Relaxed structures: Pbcn AlTaO4(010) on P42/mnm MgF2(100)

2 cells of AlTaO4(010) on 3 of MgF2(100), with [001] along [010]; the film is strained by +1.7% and −3.4% in the plane and +0.8% along its normal. The learned potential PET-MAD placed the film on the substrate, for up to three pairs of terminations. DFT then relaxed up to 6 Å on each side of the interface, with the rest of the substrate held and the rest of the film rigid, and the same atoms of each slab alone.

The interface (16 Al, 48 F, 24 Mg, 64 O and 16 Ta atoms), relaxed in r2SCAN+rVV10:
168
Lattice="0 4.5863 0 -9.08 0 0 0 0 56" pbc="T T F"
F -6.054 1.638 7.558
F -3.028 1.638 7.558
F -0.001 1.638 7.558
Mg -7.567 2.237 8.54
Mg -4.541 2.237 8.54
Mg -1.514 2.237 8.54
F -6.054 3.308 9.387
F -3.027 3.308 9.387
F 0 3.308 9.387
F -7.567 0.953 10
F -4.541 0.953 10
F -1.514 0.953 10
Mg -6.054 0.003 10.878
Mg -3.027 0.003 10.878
Mg -0.001 0.003 10.878
F -7.567 3.659 11.766
F -4.54 3.659 11.766
F -1.514 3.659 11.766
F -6.053 1.375 12.287
F -3.027 1.375 12.287
F 0 1.375 12.287
Mg -7.567 2.293 13.188
Mg -4.54 2.293 13.188
Mg -1.513 2.293 13.188
F -6.053 3.198 14.093
F -3.027 3.198 14.093
F 0 3.198 14.093
F -7.567 0.905 14.576
F -4.54 0.905 14.576
F -1.513 0.905 14.576
Mg -6.053 0 15.481
Mg -3.027 0 15.481
Mg 0 0 15.481
F -7.567 3.682 16.386
F -4.54 3.682 16.386
F -1.513 3.682 16.386
F -6.053 1.388 16.869
F -3.027 1.388 16.869
F 0 1.388 16.869
Mg -7.567 2.293 17.774
Mg -4.54 2.293 17.774
Mg -1.513 2.293 17.774
F -6.053 3.198 18.679
F -3.027 3.198 18.679
F 0 3.198 18.679
F -7.567 0.905 19.163
F -4.54 0.905 19.163
F -1.513 0.905 19.163
Mg -6.053 0 20.067
Mg -3.027 0 20.067
Mg 0 0 20.067
F -4.555 3.642 20.898
F -1.479 3.625 20.924
F -7.588 3.64 20.956
F -6.071 1.347 21.534
F -3.024 1.311 21.546
F -9.071 1.334 21.55
Mg -7.583 2.3 22.433
Mg -1.487 2.284 22.385
Mg -4.57 2.366 22.355
F -2.988 3.355 22.98
F -6.117 3.356 23.154
F -0.011 3.249 23.352
F -4.544 1.102 23.847
F -7.583 1.027 24.01
F -1.474 0.955 23.965
Mg -3.082 4.568 24.457
Mg -5.956 0.046 24.697
Mg -0.028 4.513 24.903
F -4.478 3.462 25.063
F -1.877 3.258 25.309
F -7.413 3.685 25.574
O -5.528 0.046 26.916
O -3.213 1.741 26.889
O -0.734 4.53 26.87
O -7.745 1.767 26.993
Al -2.037 3.147 27.109
Al -6.685 3.226 27.207
Ta -4.341 0.907 28.114
Ta -8.847 0.912 28.203
O -5.611 2.406 28.422
O -1.082 2.365 28.416
O -3.029 3.995 28.36
O -7.612 3.986 28.519
O -5.342 0.105 29.849
O -3.325 1.678 29.826
O -0.826 0.111 29.864
O -7.846 1.673 29.88
Ta -6.588 3.194 30.142
Ta -2.072 3.187 30.098
Al -8.88 0.89 31.226
Al -4.325 0.891 31.202
O -0.863 2.394 31.338
O -3.273 3.976 31.341
O -5.378 2.384 31.363
O -7.817 3.977 31.363
O -5.4 0.095 32.629
O -0.86 0.095 32.629
O -7.807 1.684 32.629
O -3.267 1.684 32.629
Al -8.873 3.183 32.746
Al -4.333 3.183 32.746
Ta -6.603 0.888 33.884
Ta -2.063 0.888 33.884
O -5.352 2.411 34.123
O -0.812 2.411 34.123
O -7.853 3.951 34.122
O -3.312 3.951 34.122
O -5.586 0.119 35.533
O -1.046 0.119 35.533
O -7.625 1.659 35.532
O -3.084 1.659 35.532
Ta -8.876 3.18 35.771
Ta -4.336 3.18 35.771
Al -6.605 0.889 36.91
Al -2.065 0.889 36.91
O -5.536 2.386 37.028
O -0.996 2.386 37.028
O -7.669 3.973 37.024
O -3.129 3.973 37.024
O -5.537 0.093 38.303
O -0.998 0.093 38.303
O -7.669 1.68 38.304
O -3.129 1.68 38.304
Al -6.605 3.181 38.42
Al -2.065 3.181 38.42
Ta -8.876 0.889 39.558
Ta -4.336 0.889 39.558
O -5.583 2.413 39.797
O -1.043 2.413 39.797
O -7.624 3.952 39.798
O -3.084 3.952 39.798
O -5.35 0.118 41.206
O -0.81 0.118 41.206
O -7.851 1.658 41.208
O -3.311 1.658 41.208
Ta -6.603 3.183 41.446
Ta -2.063 3.183 41.446
Al -8.872 0.889 42.584
Al -4.332 0.889 42.584
O -5.4 2.388 42.701
O -0.86 2.388 42.701
O -7.806 3.976 42.703
O -3.266 3.976 42.703
O -5.393 0.088 43.971
O -0.853 0.088 43.971
O -7.814 1.69 43.971
O -3.274 1.69 43.971
Al -8.874 3.182 44.136
Al -4.334 3.182 44.136
Ta -6.604 0.885 45.176
Ta -2.064 0.885 45.176
O -5.333 2.366 45.5
O -0.793 2.366 45.5
O -7.874 3.996 45.498
O -3.334 3.996 45.498
O -5.642 0.011 46.872
O -1.102 0.011 46.872
O -7.572 1.763 46.874
O -3.031 1.763 46.874
Ta -8.879 3.176 47.25
Ta -4.339 3.176 47.25
Al -6.608 0.884 48.064
Al -2.068 0.884 48.064
O -5.401 2.153 48.446
O -0.861 2.153 48.446
O -7.816 4.204 48.442
O -3.276 4.204 48.442

The strained slab of Pbcn AlTaO4(010) alone (16 Al, 64 O and 16 Ta atoms), relaxed in r2SCAN+rVV10:
96
Lattice="0 4.5863 0 -9.08 0 0 0 0 35.84" pbc="T T F"
O -7.812 1.914 7.145
O -3.272 1.915 7.146
O -5.407 4.449 7.144
O -0.867 4.449 7.144
Al -6.609 3.182 7.528
Al -2.069 3.182 7.528
Ta -8.88 0.888 8.332
Ta -4.34 0.888 8.332
O -5.643 2.31 8.724
O -1.103 2.31 8.723
O -7.574 4.055 8.724
O -3.035 4.055 8.724
O -5.337 0.077 10.085
O -0.797 0.077 10.085
O -7.878 1.702 10.085
O -3.339 1.703 10.085
Ta -6.608 3.182 10.412
Ta -2.068 3.182 10.412
Al -8.878 0.891 11.445
Al -4.338 0.89 11.445
O -5.396 2.381 11.622
O -0.857 2.381 11.623
O -7.819 3.987 11.622
O -3.28 3.986 11.622
O -5.404 0.096 12.884
O -0.864 0.096 12.884
O -7.811 1.685 12.884
O -3.271 1.685 12.884
Al -8.878 3.184 13.001
Al -4.338 3.184 13.001
Ta -6.608 0.889 14.14
Ta -2.068 0.889 14.14
O -5.357 2.412 14.379
O -0.817 2.412 14.379
O -7.857 3.952 14.378
O -3.317 3.952 14.378
O -5.59 0.12 15.789
O -1.05 0.12 15.789
O -7.629 1.66 15.788
O -3.089 1.66 15.788
Ta -8.881 3.181 16.027
Ta -4.341 3.181 16.027
Al -6.61 0.89 17.166
Al -2.07 0.89 17.166
O -5.541 2.387 17.284
O -1.001 2.387 17.284
O -7.673 3.974 17.28
O -3.133 3.974 17.28
O -5.542 0.094 18.559
O -1.002 0.094 18.559
O -7.673 1.681 18.56
O -3.133 1.681 18.56
Al -6.609 3.182 18.676
Al -2.069 3.182 18.676
Ta -8.88 0.89 19.814
Ta -4.34 0.89 19.814
O -5.588 2.414 20.053
O -1.048 2.414 20.053
O -7.629 3.953 20.053
O -3.089 3.953 20.053
O -5.355 0.119 21.462
O -0.815 0.119 21.462
O -7.856 1.659 21.464
O -3.316 1.659 21.464
Ta -6.607 3.184 21.701
Ta -2.067 3.184 21.701
Al -8.877 0.89 22.84
Al -4.337 0.89 22.84
O -5.405 2.389 22.957
O -0.865 2.389 22.957
O -7.811 3.978 22.959
O -3.271 3.978 22.959
O -5.398 0.089 24.227
O -0.858 0.089 24.227
O -7.818 1.691 24.227
O -3.278 1.691 24.227
Al -8.878 3.183 24.392
Al -4.338 3.183 24.392
Ta -6.609 0.886 25.432
Ta -2.069 0.886 25.432
O -5.337 2.367 25.756
O -0.797 2.367 25.756
O -7.878 3.997 25.754
O -3.338 3.997 25.754
O -5.647 0.013 27.128
O -1.107 0.013 27.128
O -7.576 1.764 27.13
O -3.036 1.764 27.13
Ta -8.884 3.177 27.506
Ta -4.344 3.177 27.506
Al -6.612 0.885 28.32
Al -2.072 0.885 28.32
O -5.405 2.154 28.702
O -0.865 2.154 28.702
O -7.82 4.205 28.698
O -3.28 4.205 28.698
